Relaxed structures from a DFT study of the aqueous cleavage of the Sc-O bond of Sc(OH)2(H2O)-OSc(OH)2(H2O) (a cluster model of Sc2O3) by HCl; 3 further explicit waters, its parts already together

They can include metastable forms and fragments. Learned potentials proposed many of the starting structures.

The reactants' complex (1 Cl, 15 H, 10 O and 2 Sc atoms, singlet), relaxed in B3LYP-D4 in a continuum of water:
28
pbc="F F F"
O 0.387 -2.412 0.223
Sc -0.767 -1.622 1.666
O 0.362 -0.583 2.931
O -2.101 -2.767 2.49
O -1.519 -0.06 0.574
Sc -0.33 1.326 -0.422
O -1.557 2.815 -0.53
O 0.666 1.622 1.528
O 1.354 -0.13 -0.761
Cl 3.674 1.612 0.484
O 1.299 2.645 -1.185
O -0.915 0.466 -2.335
O -0.848 -2.17 -2.18
H 0.962 -3.182 0.339
H 0.209 -0.507 3.883
H -2.44 -3.642 2.258
H 0.564 0.835 2.156
H -1.52 3.701 -0.912
H 1.638 1.729 1.417
H 1.144 -1.039 -0.402
H 2.202 0.157 -0.357
H -2.431 -0.132 0.253
H 2.183 2.484 -0.765
H 1.138 3.6 -1.121
H -1.773 0.736 -2.698
H -0.307 -2.594 -2.863
H -0.897 -0.541 -2.349
H -0.376 -2.346 -1.321

The products' complex (1 Cl, 15 H, 10 O and 2 Sc atoms, singlet), relaxed in B3LYP-D4 in a continuum of water:
28
pbc="F F F"
O 0.276 -1.662 2.663
Sc 0.434 -2.922 1.111
O 2.048 -2.208 0.16
O -1.148 -2.484 -0.046
O 0.502 -4.809 1.601
Sc -0.016 1.486 0.031
O 0.655 2.127 -1.978
O -0.695 0.525 1.813
O -1.72 2.492 -0.178
Cl 1.228 3.3 1.165
O -1.503 3.552 -2.633
O 1.861 0.362 0.2
O -0.741 -0.204 -1.116
H 0.067 -1.884 3.58
H 2.34 -2.538 -0.702
H -1.642 0.543 2.018
H 1.514 2.565 -2.087
H -0.032 2.708 -2.409
H -0.31 -0.351 2.206
H -1.759 3.212 -1.729
H -2.032 3.139 0.47
H 1.168 -5.499 1.49
H -1.64 -3.117 -0.587
H -2.102 3.111 -3.255
H 2.576 0.695 0.762
H 1.959 -0.655 0.156
H -0.353 -0.353 -1.991
H -0.937 -1.131 -0.713

An intermediate (1 Cl, 15 H, 10 O and 2 Sc atoms, singlet), relaxed in B3LYP-D4 in a continuum of water:
28
pbc="F F F"
O -1.936 -0.614 2.276
Sc -2.094 -0.1 0.143
O -1.361 -1.797 -0.573
O -4.042 -0.055 0.278
O -0.405 1.048 0.559
Sc 1.412 1.027 -0.497
O 0.399 1.336 -2.234
O 1.175 -1.203 -0.861
O 2.029 2.882 -0.194
Cl 2.698 0.198 1.615
O -2.06 1.004 -1.73
O 3.285 0.601 -1.695
O 0.449 -1.571 2.938
H -2.618 -1.188 2.658
H -1.781 -2.36 -1.237
H -4.663 0.439 0.828
H 1.679 -1.763 -0.251
H 0.713 0.949 -3.063
H 0.216 -1.514 -0.793
H 2.603 3.125 0.545
H 0.558 -2.455 2.553
H -0.351 1.422 1.451
H -2.576 0.682 -2.484
H -1.083 1.144 -2.046
H 3.565 -0.323 -1.799
H -1.049 -0.986 2.56
H 4.087 1.095 -1.459
H 1.149 -1.025 2.512
